Relaxed surfaces of Bi2Zr6O15 (P-1)

Miller indices refer to the conventional cell with roughly a = 5.2 Å, b = 5.2 Å, c = 22.1 Å, alpha = 90.0°, beta = 99.4°, gamma = 90.0°. A slab's termination, or an adsorbate's site, needn't be the most stable one. Unless it was free, the lattice is the bulk crystal's, which may come from another functional.

A (001) slab (4 Bi, 30 O and 12 Zr atoms), relaxed in r2SCAN:
46
Lattice="5.2165 0 0 -0.0097 5.2102 0 0 0 35.2657" pbc="T T F"
O 4.373 0.666 7.693
Bi 5.122 4.007 8.044
Bi 2.604 1.582 8.52
O 1.609 4.907 8.85
O 3.84 3.331 9.643
O 1.131 2.7 9.996
O 3.333 0.864 10.402
Zr 2.199 4.287 10.857
Zr 4.829 2.063 11.251
O 0.722 0.32 11.551
O 3.673 3.634 12.25
O 1.127 3.194 12.54
O 4.085 1.258 13.113
Zr 0.022 4.782 13.472
Zr 2.64 2.504 13.899
O 1.494 0.796 14.218
O 3.754 4.094 14.875
O 1.085 3.646 15.142
O 3.346 1.727 15.773
Zr 2.2 0.019 16.106
Zr 4.806 2.962 16.529
O 0.734 1.252 16.854
O 3.688 4.549 17.502
O 1.143 4.102 17.764
O 4.107 2.188 18.412
Zr 0.035 0.478 18.736
Zr 2.641 3.421 19.159
O 1.495 1.714 19.493
O 3.747 5.005 20.124
O 1.078 4.557 20.391
O 3.347 2.644 21.048
Zr 2.201 0.936 21.366
Zr 4.81 3.869 21.794
O 0.756 2.182 22.152
O 3.714 0.247 22.726
O 1.158 5.016 23.015
O 4.119 3.121 23.715
Zr 0.013 1.377 24.015
Zr 2.633 4.364 24.409
O 1.508 2.577 24.864
O 3.711 0.741 25.27
O 1.001 0.11 25.623
O 3.223 3.744 26.416
Bi 2.238 1.859 26.746
Bi 4.926 4.643 27.221
O 0.468 2.774 27.573

A (11-3) slab (12 Bi, 90 O and 36 Zr atoms), relaxed in r2SCAN with the first 54 atoms held:
138
Lattice="7.3659 0 0 -1.5012 23.6195 0 0 0 26.2542" pbc="T T F"
O -1.284 23.152 11.012
O 1.484 6.613 11.153
Zr 5.256 10.753 11.196
O 5.103 18.857 11.165
O 4.449 6.07 11.639
Zr 4.297 14.174 11.608
O 0.702 18.315 11.651
O 3.47 1.775 11.792
O 2.275 14.637 11.829
Zr 6.144 17.074 11.812
O 3.357 9.971 11.854
O 3.164 20.807 11.888
Zr 0.373 13.865 11.977
O 4.253 16.305 11.95
O 5.833 12.604 12.146
Zr 2.231 16.752 12.175
O 1.339 4.297 12.395
O 1.436 12.1 12.596
Zr 1.289 20.151 12.555
O 0.059 8.082 12.69
O -0.776 20.771 12.742
O 1.278 22.331 12.745
O 0.321 15.96 12.834
Bi 3.073 23.357 12.824
Zr 4.686 19.884 12.947
Bi 6.659 3.384 13.087
O 3.058 7.659 13.101
O 2.816 18.576 13.153
Bi -0.785 22.851 13.167
Zr 1.188 6.351 13.307
Bi 2.801 2.878 13.43
O 5.552 10.276 13.42
O 4.595 3.905 13.51
O 6.65 5.464 13.512
O 5.815 18.154 13.564
Zr 4.584 6.084 13.699
O 4.438 14.135 13.659
O 4.534 21.938 13.859
Zr 3.643 9.483 14.079
O 0.041 13.631 14.108
O 1.621 9.93 14.304
Zr 5.5 12.37 14.277
O 2.709 5.428 14.366
Zr -0.27 9.162 14.442
O 3.599 11.599 14.426
O 2.516 16.264 14.4
O 3.904 0.841 14.462
O 5.171 7.92 14.604
Zr 1.577 12.061 14.646
O 1.425 20.165 14.615
O 0.77 7.378 15.089
Zr 0.618 15.482 15.059
O 4.39 19.623 15.101
O 7.158 3.083 15.242
O 2.494 13.896 7.549
O 1.561 17.478 7.708
O 5.985 13.517 7.943
O 4.512 16.841 8.169
Zr 0.715 13.119 8.281
O 6.789 0.247 8.407
Zr 2.525 15.947 8.364
O -0.604 19.363 8.356
O 2.151 11.561 8.686
Zr 3.988 12.593 8.699
O 0.557 15.086 8.67
Zr 5.891 15.428 8.879
O 4.991 3.139 8.978
O 2.964 19.439 9.029
Zr 5.06 18.771 9.12
O 3.872 6.793 9.248
O 5.178 11.106 9.186
Bi -0.84 22.263 9.174
O 4.955 20.942 9.34
O 0.834 2.856 9.449
Zr 0.981 18.557 9.361
O 4.081 14.571 9.485
Bi 3.069 2.272 9.622
O 6.829 6.248 9.583
O -0.833 17.253 9.758
Bi 2.87 21.387 9.774
Bi 6.489 1.689 9.856
Zr 4.898 5.235 9.86
O 2.882 4.293 9.988
O 1.798 8.949 10.063
O 2.197 16.868 10.13
O 0.607 12.823 10.221
Zr 0.822 4.83 10.336
O 0.962 20.527 10.366
Zr -0.017 8.157 10.679
O 3.621 12.357 10.747
O 5.325 8.645 10.772
Zr 1.795 11.012 10.764
Zr 3.409 7.863 10.888
O 6.199 14.971 10.933
O 6.402 4.147 11.003
O -0.098 10.268 11.007
O 5.972 15.967 15.247
O -0.326 11.264 15.322
O -0.529 22.089 15.251
Zr 2.464 18.373 15.366
O 2.253 13.879 15.508
Zr 4.078 15.223 15.49
O 0.548 17.59 15.482
Zr 5.89 18.078 15.575
O 4.911 5.708 15.888
Zr 5.052 21.405 15.918
O 5.266 13.412 16.033
O 3.677 9.368 16.125
O 4.075 17.286 16.192
O 2.991 21.943 16.266
Bi 0.886 0.926 16.398
Zr 0.976 21 16.394
Bi 3.004 4.848 16.481
O 6.707 8.982 16.496
Bi 4.306 0.344 16.632
O -0.955 19.987 16.672
O 1.793 11.664 16.769
O 5.04 23.379 16.806
O 0.918 5.293 16.914
Zr 4.893 7.678 16.893
O 2.002 19.443 17.006
Bi 6.713 3.973 17.08
Zr 0.813 7.465 17.134
O 0.695 15.129 17.068
O 2.91 6.796 17.225
O 0.882 23.096 17.276
Zr -0.017 10.807 17.375
O 5.317 11.149 17.584
Zr 1.885 13.642 17.555
O 3.723 14.674 17.568
O 0.586 2.369 17.847
O 6.478 6.872 17.898
Zr 3.349 10.288 17.89
Zr 5.158 13.116 17.973
O 1.361 9.394 18.085
O -0.112 12.718 18.311
O 4.313 8.758 18.546
O 3.38 12.339 18.705

A (110) slab (12 Bi, 90 O and 36 Zr atoms), relaxed in r2SCAN with the first 46 atoms held:
138
Lattice="7.3659 0 0 2.1685 22.2501 0 0 0 24.6901" pbc="T T F"
O 5.171 4.719 11.234
O 5.833 10.008 11.238
O 6.494 15.274 11.245
O 6.843 17.838 11.163
O 5.027 2.092 11.256
O 5.552 7.355 11.282
O 6.195 12.647 11.274
Bi 2.98 0.962 11.444
O 0.77 4.013 11.412
O 1.436 9.353 11.401
O 2.127 14.709 11.412
Zr 4.968 16.946 11.448
Bi 6.488 0.354 11.512
Zr 3.643 6.346 11.497
Zr 4.297 11.648 11.492
O 2.394 20.321 11.478
Zr 7.096 5.893 11.669
Zr 7.739 11.203 11.675
Zr 8.364 16.527 11.671
O 1.621 6.638 11.904
O 2.275 11.955 11.902
O 2.902 17.408 11.902
O 0.917 1.226 12.06
O 4.957 18.787 12.63
O 2.971 2.605 12.788
O 3.599 8.058 12.788
O 4.253 13.376 12.786
Zr 4.875 3.486 13.019
Zr 5.5 8.81 13.015
Zr 6.144 14.121 13.021
Zr 0.906 3.067 13.242
Zr 1.577 8.365 13.198
Zr 2.231 13.667 13.193
Bi 2.893 19.051 13.246
Bi 6.751 19.659 13.178
O 5.648 21.943 13.212
O 3.746 5.305 13.278
O 4.438 10.66 13.289
O 5.103 16 13.278
O 6.745 4.74 13.445
O 7.045 7.366 13.417
O 7.687 12.659 13.408
O 8.213 17.921 13.434
O 6.397 2.176 13.528
O 7.407 10.005 13.452
O 8.068 15.294 13.456
Bi 3.042 0.766 7.317
O 3.112 18.239 7.373
O 1.448 5.141 7.663
O 1.836 7.683 7.71
O 2.116 10.536 7.669
O 2.474 13.043 7.724
O 2.778 15.787 7.673
Bi 6.734 1.317 7.809
O 4.389 4.529 7.811
O 5.142 9.958 7.836
O 1.458 2.031 7.905
O 5.898 15.405 7.861
Zr 8.74 17.383 7.903
O 6.555 18.034 7.859
Zr 7.397 6.696 8.03
O 5.339 7.114 7.972
Zr 8.032 12.078 8.028
O 5.973 12.532 7.957
Zr 3.379 6.245 8.124
Zr 4.586 16.922 8.103
Zr 4.007 11.586 8.153
O 4.602 1.647 8.356
O 5.109 21.408 8.586
O 6.692 3.004 9.024
O 8.624 19.114 8.977
O 7.302 8.366 9.217
O 7.942 13.723 9.24
Zr 1.239 3.849 9.32
Zr 1.838 9.209 9.271
Zr 2.483 14.537 9.305
Zr 5.922 14.17 9.44
O 7.001 0.023 9.452
Zr 4.61 3.52 9.529
Zr 5.287 8.833 9.46
Bi 6.524 19.435 9.473
Bi 3.056 20.157 9.453
O 7.32 5.635 9.646
O 7.962 10.993 9.629
O 8.688 16.409 9.608
O 3.443 7.806 9.707
O 4.076 13.085 9.718
O 4.587 18.303 9.715
O 2.999 5.243 9.841
O 3.649 10.459 9.847
O 4.306 15.729 9.839
O 2.792 2.732 9.978
O 3.081 17.281 14.712
O 2.224 9.554 14.843
O 2.875 14.77 14.85
O 1.568 4.284 14.851
O 1.287 1.71 14.975
O 1.797 6.928 14.972
O 2.431 12.207 14.983
O 5.919 14.378 15.044
O 4.551 3.605 15.082
O 5.277 9.02 15.061
Bi 6.715 0.578 15.218
Zr 7.953 11.18 15.23
Zr 8.63 16.493 15.161
O 6.239 19.99 15.238
Bi 4.986 22.107 15.238
Zr 7.318 5.843 15.251
Zr 3.391 5.476 15.385
Zr 4.036 10.805 15.419
Zr 4.635 16.165 15.37
O 5.298 6.291 15.45
O 5.937 11.648 15.473
O 4.616 0.899 15.713
O 6.547 17.009 15.666
O 2.933 20.855 16.104
O 8.638 18.367 16.334
Zr 1.866 8.428 16.537
Zr 1.288 3.092 16.587
Zr 2.495 13.768 16.566
O 7.266 7.481 16.733
Zr 5.207 7.936 16.662
O 7.901 12.899 16.718
Zr 5.843 13.317 16.66
O 6.685 1.979 16.831
Zr 4.499 2.631 16.787
O 7.341 4.609 16.829
O 4.415 17.982 16.785
O 8.098 10.055 16.854
O 8.85 15.484 16.879
Bi 6.506 18.696 16.881
O 3.095 4.226 17.017
O 3.399 6.97 16.967
O 3.758 9.478 17.021
O 4.038 12.33 16.98
O 4.426 14.872 17.027
O 2.762 1.775 17.317
Bi 2.831 19.248 17.373

A (10-1) slab (8 Bi, 60 O and 24 Zr atoms), relaxed in r2SCAN:
92
Lattice="5.2165 0 0 -0.3655 22.1567 0 0 0 27.0816" pbc="T T F"
O 1.286 16.012 7.581
O 1.04 13.224 8.207
Zr 0.091 17.243 8.572
O 3.748 18.56 8.687
O 1.011 10.498 8.887
Zr 2.04 14.721 8.98
Bi 2.772 1.997 9.124
O 1.067 18.863 9.302
O 3.784 16.062 9.419
O 1.347 7.79 9.548
Zr 0.148 12.128 9.616
Bi -0.333 20.571 9.652
O 3.413 3.766 9.773
O 3.655 13.511 10.001
O 1.177 16.337 10.114
O 4.168 0.848 10.169
O 0.853 5.108 10.248
Zr 2.064 9.506 10.232
Zr 2.693 17.942 10.353
O 3.723 10.93 10.647
O 1.035 13.799 10.682
O 1.511 2.258 10.784
Zr 0.212 6.863 10.873
O 3.377 19.856 10.915
Zr 4.749 15.278 11.216
O 3.779 8.33 11.29
O 1.161 11.239 11.302
Zr 2.252 4.319 11.398
O 0.608 21.286 11.417
O 4.126 17.257 11.694
Zr 2.669 12.671 11.761
Bi 0 1.417 11.923
O 1.1 8.674 11.924
O 3.743 5.738 11.984
O 1.466 18.49 12.098
Zr 4.787 10.086 12.374
O 3.248 14.628 12.355
O 3.843 3.11 12.585
O 1.212 6.115 12.555
Bi 2.206 20.372 12.693
O 0.668 15.756 12.846
Zr 2.732 7.485 12.996
O 4.174 12.056 12.963
O 1.171 3.528 13.081
O 1.541 13.11 13.476
Zr -0.006 17.764 13.452
Zr 4.866 4.809 13.629
O 3.32 9.463 13.605
O 3.69 19.044 14
O 0.686 10.516 14.118
Zr 2.128 15.088 14.086
O 4.193 6.817 14.236
Bi 2.654 2.201 14.388
O 3.649 16.457 14.526
O 1.017 19.463 14.497
O 1.613 7.945 14.727
Zr 0.074 12.487 14.708
O 3.395 4.083 14.984
O 1.117 16.835 15.098
O 3.76 13.899 15.158
Bi 4.861 21.156 15.158
Zr 2.191 9.901 15.32
O 0.735 5.316 15.387
O 4.252 1.287 15.665
Zr 2.609 18.254 15.684
O 3.699 11.334 15.78
O 1.082 14.243 15.791
Zr 0.112 7.295 15.866
O 1.483 2.717 16.167
Zr 4.649 15.71 16.209
O 3.349 20.315 16.297
O 3.825 8.774 16.4
O 1.138 11.643 16.435
Zr 2.168 4.631 16.729
Zr 2.797 13.067 16.85
O 4.008 17.465 16.833
O 0.693 21.725 16.913
O 3.684 6.236 16.968
O 1.206 9.062 17.081
O 1.448 18.807 17.309
Bi -0.023 2.002 17.429
Zr 4.712 10.445 17.466
O 3.514 14.783 17.534
O 1.076 6.511 17.663
O 3.794 3.71 17.78
Bi 2.089 20.576 17.958
Zr 2.82 7.852 18.102
O 3.849 12.075 18.195
O 1.113 4.013 18.394
Zr 4.77 5.33 18.51
O 3.821 9.349 18.875
O 3.575 6.561 19.501

A (11-1) slab (12 Bi, 90 O and 36 Zr atoms), relaxed in r2SCAN:
138
Lattice="7.3659 0 0 -1.5101 22.1082 0 0 0 27.299" pbc="T T F"
O 3.159 18.692 7.274
O -0.669 18.549 7.804
O 2.81 16.333 8.02
Zr 1.46 17.972 7.998
O 5.893 15.961 8.244
Zr 4.609 17.527 8.245
O 2.474 13.613 8.553
O 5.979 13.148 8.864
O 1.377 19.831 8.93
Bi 2.877 21.275 8.929
O 2.932 0.696 8.993
O 2.12 11.144 8.965
Zr 0.664 12.711 9.059
O 5.138 10.599 9.202
Bi -0.793 20.14 9.192
Zr 4 12.262 9.255
O 1.814 8.362 9.519
O 4.682 19.088 9.584
Zr 2.498 15.359 9.815
O 1.336 17.236 9.83
O 1.44 5.881 9.938
O 5.32 7.85 9.876
O 0.577 14.549 9.932
Zr 0.005 7.441 10.042
Zr 5.917 15.017 9.979
O 4.399 5.31 10.162
Zr 3.341 7.012 10.209
O 4.31 16.61 10.168
O 1.33 3.029 10.453
O 4.091 13.999 10.507
Bi 6.652 2.147 10.606
Zr 1.835 10.115 10.759
O 0.584 11.926 10.828
Bi 2.775 1.5 10.927
O -0.081 9.288 10.891
O 4.536 2.594 11.023
Zr 5.258 9.758 10.975
O -0.465 19.039 11
O 2.898 21.521 10.972
O 3.664 11.431 11.118
O 3.426 8.79 11.478
O 6.611 3.997 11.609
O -0.858 16.463 11.555
Zr 4.99 18.081 11.557
Zr 1.179 4.831 11.725
O -0.07 6.667 11.822
Zr 1.03 17.706 11.847
O 2.923 18.628 11.846
O 2.159 15.909 11.86
Zr 4.559 4.55 11.983
O 3.001 6.251 12.079
O 6.205 13.808 12.134
O 7.012 1.182 12.464
O 5.034 20.027 12.536
O 2.731 3.732 12.559
O 5.824 11.191 12.552
Zr 4.323 12.874 12.587
O 1.479 10.602 12.826
Zr 0.366 12.463 12.845
O 2.267 13.263 12.779
Bi 2.96 20.454 12.906
Bi -0.552 21.004 12.889
O 5.54 8.558 13.111
O 0.82 19.378 13.322
O 5.154 5.967 13.536
O 4.267 14.779 13.505
Zr 6.17 15.564 13.481
O 5.123 17.457 13.486
Zr 3.658 7.633 13.55
Zr 2.215 15.137 13.749
O 0.751 5.314 13.813
Zr -0.297 7.207 13.818
O 1.606 7.991 13.794
O 0.719 16.804 13.764
O 5.054 3.393 13.977
O 0.333 14.213 14.188
Bi 6.425 1.766 14.41
Bi 2.913 2.317 14.393
O 3.606 9.507 14.52
Zr 5.507 10.308 14.454
O 4.395 12.168 14.473
Zr 1.551 9.897 14.712
O 0.05 11.579 14.747
O 3.142 19.039 14.74
O 0.84 2.743 14.763
O -1.139 21.589 14.835
O -0.331 8.962 15.165
O 2.872 16.519 15.22
Zr 1.314 18.221 15.316
O 3.714 6.862 15.439
O 2.951 4.143 15.453
Zr 4.843 5.065 15.452
O 5.944 16.104 15.477
Zr 4.695 17.94 15.574
Zr 0.884 4.69 15.742
O 6.732 6.308 15.744
O -0.737 18.774 15.69
O 2.448 13.981 15.821
O 2.209 11.34 16.181
O 2.975 1.25 16.327
O 6.339 3.732 16.299
Zr 0.615 13.012 16.324
O 1.338 20.176 16.276
O 5.955 13.483 16.408
Bi 3.099 21.271 16.372
O 5.289 10.845 16.471
Zr 4.038 12.656 16.54
Bi -0.779 20.624 16.693
O 1.782 8.771 16.792
O 4.544 19.742 16.846
O 1.564 6.161 17.131
Zr 2.533 15.758 17.09
O 1.474 17.461 17.138
Zr -0.044 7.754 17.32
Zr 5.869 15.33 17.257
O 5.297 8.222 17.367
O 0.553 14.92 17.423
O 4.433 16.89 17.361
O 4.537 5.535 17.469
Zr 3.375 7.412 17.484
O 1.191 3.683 17.715
O 4.06 14.409 17.78
Zr 1.873 10.509 18.044
Bi 6.667 2.63 18.107
O 0.735 12.172 18.097
Zr 5.21 10.06 18.24
O 3.753 11.627 18.334
O 2.941 22.075 18.306
Bi 2.997 1.495 18.37
O 4.496 2.94 18.369
O -0.105 9.623 18.435
O 3.399 9.157 18.746
Zr 1.264 5.244 19.054
O -0.019 6.81 19.055
Zr 4.413 4.799 19.301
O 3.063 6.437 19.279
O 6.543 4.222 19.495
O 2.715 4.079 20.025

A (11-1) slab (20 Bi, 150 O and 60 Zr atoms), relaxed in r2SCAN:
230
Lattice="7.3659 0 0 -1.5101 22.1082 0 0 0 34.6712" pbc="T T F"
O 3.171 18.64 7.269
O -0.657 18.508 7.808
Zr 1.477 17.934 8.011
O 2.825 16.298 8.057
O 5.921 15.934 8.294
Zr 4.623 17.484 8.258
O 2.482 13.613 8.594
O 2.968 0.677 8.926
O 5.986 13.143 8.907
O 1.39 19.801 8.913
Bi 2.893 21.243 8.924
O 2.121 11.146 8.991
Zr 0.67 12.709 9.087
O 5.143 10.6 9.233
Bi -0.781 20.099 9.192
Zr 4.006 12.254 9.284
O 1.819 8.386 9.518
O 4.685 19.048 9.586
O 1.44 5.9 9.887
O 5.323 7.864 9.87
Zr 2.507 15.345 9.869
O 1.358 17.213 9.857
Zr 0.007 7.456 10.012
O 0.587 14.532 9.99
Zr 5.93 15.005 10.04
O 4.399 5.321 10.115
Zr 3.346 7.02 10.181
O 4.321 16.582 10.198
O 1.324 3.043 10.367
Bi 6.654 2.14 10.554
O 4.1 13.982 10.558
Bi 2.767 1.512 10.847
Zr 1.837 10.112 10.789
O -0.077 9.282 10.912
O 0.582 11.916 10.855
O 4.539 2.592 10.958
Zr 5.266 9.76 11.011
O -0.454 18.981 10.984
O 2.853 21.496 10.966
O 3.657 11.429 11.146
O 6.612 3.994 11.548
O 3.433 8.786 11.487
O -0.859 16.444 11.62
Zr 4.999 18.06 11.562
Zr 1.175 4.828 11.663
O -0.075 6.653 11.777
Zr 4.569 4.551 11.937
O 2.164 15.896 11.923
Zr 1.033 17.678 11.868
O 2.937 18.604 11.879
O 2.993 6.253 12.041
O 6.206 13.811 12.201
O 7.047 1.182 12.405
O 2.729 3.727 12.476
O 5.043 20.024 12.454
O 5.814 11.189 12.578
Zr 4.319 12.875 12.598
O 2.262 13.264 12.84
Bi -0.553 21.026 12.833
O 1.474 10.597 12.859
Zr 0.365 12.444 12.862
Bi 2.983 20.458 12.894
O 5.551 8.559 13.128
O 0.839 19.356 13.312
O 5.146 5.96 13.49
Zr 3.655 7.628 13.516
O 4.257 14.782 13.547
O 5.107 17.444 13.521
Zr 6.155 15.557 13.589
O 0.749 5.285 13.761
Zr -0.287 7.19 13.769
O 1.605 7.985 13.8
Zr 2.228 15.142 13.844
O 0.704 16.793 13.821
O 5.038 3.366 13.885
Bi 2.987 2.319 14.259
O 0.332 14.191 14.269
Bi 6.469 1.739 14.382
O 3.597 9.513 14.485
Zr 5.499 10.291 14.517
O 4.412 12.164 14.49
O -1.235 21.591 14.7
O 0.903 2.668 14.773
Zr 1.571 9.898 14.766
O 0.025 11.566 14.764
O 3.175 19.094 14.801
O -0.32 8.949 15.202
O 2.817 16.583 15.335
Zr 1.305 18.268 15.259
O 2.969 4.131 15.356
Zr 4.863 5.032 15.423
O 3.728 6.862 15.412
Zr 4.691 17.888 15.547
O 5.825 16.056 15.59
O -0.771 18.8 15.617
Zr 0.898 4.665 15.699
O 6.733 6.341 15.675
O 2.519 13.982 15.825
O 6.387 3.804 16.133
O 1.283 20.278 16.097
O 3.482 1.365 16.238
O 2.154 11.367 16.246
Zr 0.622 13.039 16.235
O 5.14 10.758 16.525
Zr 4.057 12.623 16.487
O 5.958 13.418 16.541
Bi 3.069 21.232 16.524
Bi -0.781 20.634 16.686
O 1.874 8.738 16.762
O 4.543 19.566 17.06
O 1.488 6.125 17.161
Zr -0.031 7.787 17.159
O 0.579 14.959 17.197
O 1.421 17.646 17.212
Zr 2.472 15.738 17.271
Zr 3.41 7.364 17.4
O 4.461 5.456 17.459
O 5.304 8.143 17.474
Zr 5.913 15.315 17.513
O 4.395 16.977 17.51
O 1.339 3.536 17.611
O 4.008 14.364 17.909
Bi 6.663 2.468 17.985
Bi 2.813 1.87 18.147
O -0.076 9.684 18.13
O 0.742 12.344 18.147
Zr 1.825 10.478 18.184
Zr 5.261 10.063 18.436
O 3.728 11.735 18.425
O 2.401 21.737 18.433
O -0.505 19.298 18.538
O 4.599 2.824 18.574
O 3.364 9.12 18.846
O -0.85 16.761 18.996
Zr 4.984 18.437 18.972
O 6.654 4.302 19.055
Zr 1.191 5.214 19.124
O 0.057 7.046 19.082
Zr 1.019 18.07 19.248
O 3.066 6.519 19.336
O 2.154 16.24 19.259
O 2.913 18.971 19.315
Zr 4.577 4.834 19.412
O 6.203 14.153 19.47
O 2.707 4.008 19.87
O 5.857 11.536 19.908
Zr 4.312 13.204 19.905
O 4.979 20.434 19.898
O 7.117 1.511 19.971
O 1.47 10.938 20.182
Zr 0.384 12.811 20.154
O 2.285 13.589 20.186
Bi -0.586 21.362 20.289
O 5.55 8.911 20.402
Bi 2.895 20.783 20.412
Zr 3.654 7.96 20.827
O 0.844 19.735 20.786
O 5.178 6.309 20.851
O 4.277 15.117 20.871
Zr 6.169 15.912 20.902
O 5.133 17.817 20.91
Zr -0.272 7.545 21.082
O 1.626 8.32 21.124
O 0.775 5.658 21.15
Zr 2.228 15.474 21.155
O 0.737 17.142 21.181
O 5.043 3.746 21.36
O 0.332 14.543 21.543
Bi 6.435 2.076 21.838
Bi 2.899 2.644 21.777
O 3.62 9.838 21.831
Zr 5.518 10.658 21.809
O 4.409 12.505 21.813
Zr 1.563 10.227 22.073
O 0.069 11.912 22.093
O 0.839 3.078 22.217
O 3.153 19.375 22.195
O -1.165 21.92 22.266
O -0.324 9.291 22.471
O 2.889 16.848 22.631
O 3.719 7.206 22.748
Zr 1.313 18.551 22.734
O 2.946 4.498 22.792
Zr 4.85 5.424 22.803
O 5.957 16.449 22.894
Zr 4.707 18.274 23.009
Zr 0.883 5.042 23.109
O 6.741 6.658 23.051
O -0.73 19.108 23.123
O 2.45 14.316 23.184
O 2.226 11.673 23.525
O 3.029 1.606 23.705
O 6.336 4.121 23.688
Zr 0.617 13.342 23.66
O 1.344 20.51 23.713
O 5.301 11.186 23.817
O 5.959 13.82 23.76
Bi 3.115 21.59 23.824
Zr 4.046 12.99 23.883
O 1.782 9.12 24.113
Bi -0.771 20.962 24.118
O 4.559 20.059 24.305
O 1.561 6.52 24.473
Zr 2.536 16.082 24.49
Zr -0.048 8.097 24.631
O 1.483 17.78 24.556
O 5.295 8.57 24.681
Zr 5.875 15.646 24.66
O 4.524 5.889 24.814
Zr 3.375 7.757 24.803
O 0.559 15.238 24.801
O 4.442 17.202 24.785
O 1.197 4.054 25.085
O 4.064 14.716 25.153
Zr 1.877 10.848 25.388
O 0.739 12.502 25.438
Bi 6.663 3.003 25.479
Zr 5.212 10.393 25.584
O 4.424 0.316 25.745
Bi 2.99 1.859 25.747
O 3.761 11.956 25.68
O 4.492 3.301 25.758
O -0.104 9.959 25.764
O 3.401 9.489 26.077
Zr 1.259 5.618 26.413
O -0.038 7.168 26.377
O 3.057 6.804 26.614
Zr 4.405 5.168 26.66
O 6.539 4.594 26.863
O 2.711 4.462 27.402

A (012) slab (12 Bi, 90 O and 36 Zr atoms), relaxed in r2SCAN:
138
Lattice="5.2102 0 0 -1.7495 24.5859 0 0 0 29.1628" pbc="T T F"
O 1.787 2.338 7.524
O 0.735 10.05 7.501
O 3.393 24.502 7.738
O 3.716 15.416 7.755
O -0.239 21.045 7.765
O 1.318 13.313 8.077
Bi 3.432 3.639 8.174
Bi 4.547 8.79 8.411
Zr 1.854 11.477 8.384
Zr -1.066 22.788 8.432
Zr -0.263 16.673 8.704
Zr 0.883 1.279 8.825
O -1.123 18.482 8.835
O 0.363 24.098 8.938
O 3.57 12.614 9.035
Zr 2.621 14.473 9.126
O 4.525 5.383 9.249
O 1.357 18.036 9.157
Zr 0.327 19.93 9.315
O 4.351 2.304 9.528
O 3.271 10.124 9.527
O 2.089 3.642 9.844
O 0.82 15.407 9.941
O 2.716 22.824 9.894
O 0.521 8.26 10.012
Bi 1.114 5.676 10.145
O 0.84 11.19 10.052
O 3.606 16.274 10.169
O -0.137 21.847 10.184
O 2.148 20.207 10.374
Zr 2.852 18.238 10.61
Zr 1.037 23.729 10.831
O 1.653 1.099 10.908
Zr 4.261 12.031 10.886
O 3.213 13.959 11.163
O -0.724 19.537 11.211
Bi 1.6 9.646 11.318
Zr 3.204 2.523 11.421
Zr 3.425 21.511 11.423
O 4.048 0.538 11.635
Zr -0.395 15.288 11.745
O 0.342 13.263 11.881
O 0.351 5.567 12.11
O 2.674 11.599 12.144
O -0.255 10.385 12.176
O -0.59 23.369 12.239
O 2.638 4.316 12.329
O 1.655 18.106 12.258
O 1.821 22.428 12.319
O -1.098 17.197 12.434
O 4.969 2.771 12.529
Zr 0.505 0.728 12.831
Bi 3.66 6.262 12.914
O 1.282 15.432 12.919
Zr 2.095 13.443 13.054
Zr 0.016 18.977 13.196
O 2.094 2.05 13.387
O -1.059 20.955 13.361
Zr 1.004 4.061 13.569
O 3.667 14.882 13.63
Zr 2.53 16.83 13.813
Zr 0.532 22.346 13.901
O -0.565 7.95 14.115
Bi 4.02 10.334 14.053
O 1.323 20.341 14.054
O 4.475 5.021 14.434
O 4.472 0.684 14.475
O 1.99 5.854 14.554
O 3.298 12.481 14.609
O 3.634 18.632 14.587
O -0.096 24.289 14.575
O 0.813 13.313 14.729
O 0.816 17.65 14.687
O 0.642 10.385 15.048
Bi 1.268 8 15.11
O 2.215 22.58 15.109
Zr 3.006 20.574 15.262
Zr 2.757 1.505 15.35
O 1.621 3.452 15.533
Zr -0.926 14.273 15.594
O 3.194 16.285 15.776
O -0.614 21.965 15.802
Zr -1.688 23.944 15.966
Zr 3.192 4.892 16.109
O 4.006 2.902 16.243
Bi 1.628 12.072 16.249
Zr -0.428 17.607 16.331
O 0.318 15.564 16.634
O 1.176 1.138 16.729
O 2.65 14.019 16.834
O 1.718 20.492 16.843
O 3.632 0.229 16.905
O -1.082 19.551 16.923
O 2.614 6.736 17.019
O 0.333 7.95 16.986
O -0.274 12.768 17.053
O -0.264 5.071 17.281
Zr 0.472 3.047 17.418
O 1.24 17.796 17.527
Zr 2.084 15.811 17.742
Zr 0.114 21.409 17.739
Bi 3.688 8.689 17.845
O 2.074 4.376 18
O -0.948 23.383 17.952
Zr 1.026 6.304 18.277
O 3.635 17.236 18.255
Zr 2.501 19.192 18.332
Zr 2.435 0.097 18.553
O 1.39 22.713 18.789
O 1.682 2.06 18.993
Bi 4.174 12.658 19.018
O 3.675 21.073 18.978
O 4.448 7.144 19.111
O 4.467 2.927 19.222
O -0.444 10.075 19.15
O 3.199 14.693 19.319
O 0.822 20.097 19.269
O 2.016 8.211 19.636
O 0.936 16.03 19.635
Zr 3.212 22.99 19.848
O 0.762 12.951 19.914
O 3.931 0.299 20.005
Zr 2.667 3.861 20.037
O 1.718 5.72 20.127
O 3.175 18.822 20.225
Zr -0.805 17.056 20.337
O -0.549 24.439 20.327
Zr 0.34 1.661 20.459
Zr -0.606 20.132 20.731
Zr 3.434 6.857 20.778
Bi 0.74 9.544 20.752
Bi 1.856 14.696 20.989
O 3.97 5.021 21.086
O 1.572 2.919 21.408
O 0.145 18.418 21.424
O -1.433 21.876 21.398
O 3.501 15.997 21.639
O 4.552 8.284 21.662
